Relaxed structures from a DFT study of these cases:
- an inhibitor layer of acetic acid (bound by AcOH → C2H3O* + O* + ½ H2) on bare Mo(110)
- a full inhibitor layer of acetic acid (bound by AcOH → C2H3O* + O* + ½ H2) on bare Mo(110)

They can include metastable forms and reference structures, such as a clean host or a free molecule. Learned potentials proposed many of the starting structures, and made any amorphous part.

A slab (Mo88), relaxed in r2SCAN+rVV10 with the first 44 atoms held:
88
Lattice="12.9631 0 0 -6.1003 11.8623 0 0 0 25" pbc="T T F"
Mo 6.482 0 6
Mo 9.15 0.539 6
Mo 11.819 1.078 6
Mo 1.525 1.618 6
Mo 4.194 2.157 6
Mo 6.863 2.696 6
Mo 9.532 3.235 6
Mo -0.762 3.774 6
Mo 1.906 4.314 6
Mo 4.575 4.853 6
Mo 7.244 5.392 6
Mo -3.05 5.931 6
Mo -0.381 6.47 6
Mo 2.288 7.01 6
Mo 4.957 7.549 6
Mo 7.625 8.088 6
Mo -2.669 8.627 6
Mo 0 9.166 6
Mo 2.669 9.706 6
Mo 5.338 10.245 6
Mo -4.957 10.784 6
Mo -2.288 11.323 6
Mo 0 0 8.223
Mo 2.669 0.539 8.223
Mo 5.338 1.078 8.223
Mo 8.007 1.618 8.223
Mo 10.676 2.157 8.223
Mo 0.381 2.696 8.223
Mo 3.05 3.235 8.223
Mo 5.719 3.774 8.223
Mo 8.388 4.314 8.223
Mo -1.906 4.853 8.223
Mo 0.763 5.392 8.223
Mo 3.431 5.931 8.223
Mo 6.1 6.47 8.223
Mo 8.769 7.01 8.223
Mo -1.525 7.549 8.223
Mo 1.144 8.088 8.223
Mo 3.813 8.627 8.223
Mo 6.482 9.166 8.223
Mo -3.813 9.706 8.223
Mo -1.144 10.245 8.223
Mo 1.525 10.784 8.223
Mo 4.194 11.323 8.223
Mo 6.481 0 10.462
Mo 9.15 0.539 10.463
Mo 11.819 1.078 10.462
Mo 1.525 1.618 10.463
Mo 4.194 2.156 10.463
Mo 6.863 2.696 10.463
Mo 9.532 3.236 10.463
Mo -0.763 3.774 10.463
Mo 1.906 4.313 10.463
Mo 4.576 4.853 10.463
Mo 7.244 5.392 10.463
Mo -3.05 5.931 10.463
Mo -0.381 6.47 10.463
Mo 2.288 7.01 10.463
Mo 4.956 7.548 10.463
Mo 7.625 8.088 10.464
Mo -2.668 8.627 10.463
Mo 0 9.167 10.464
Mo 2.67 9.706 10.463
Mo 5.338 10.245 10.463
Mo -4.956 10.784 10.462
Mo -2.288 11.323 10.463
Mo 0.001 0 12.597
Mo 2.668 0.539 12.597
Mo 5.337 1.077 12.596
Mo 8.006 1.618 12.595
Mo 10.676 2.156 12.596
Mo 0.382 2.695 12.595
Mo 3.05 3.236 12.596
Mo 5.719 3.774 12.595
Mo 8.388 4.314 12.595
Mo -1.906 4.852 12.596
Mo 0.762 5.393 12.596
Mo 3.432 5.931 12.597
Mo 6.1 6.47 12.596
Mo 8.769 7.009 12.596
Mo -1.524 7.55 12.596
Mo 1.144 8.087 12.597
Mo 3.813 8.627 12.595
Mo 6.482 9.166 12.595
Mo -3.811 9.705 12.596
Mo -1.143 10.245 12.598
Mo 1.526 10.782 12.596
Mo 4.194 11.324 12.598
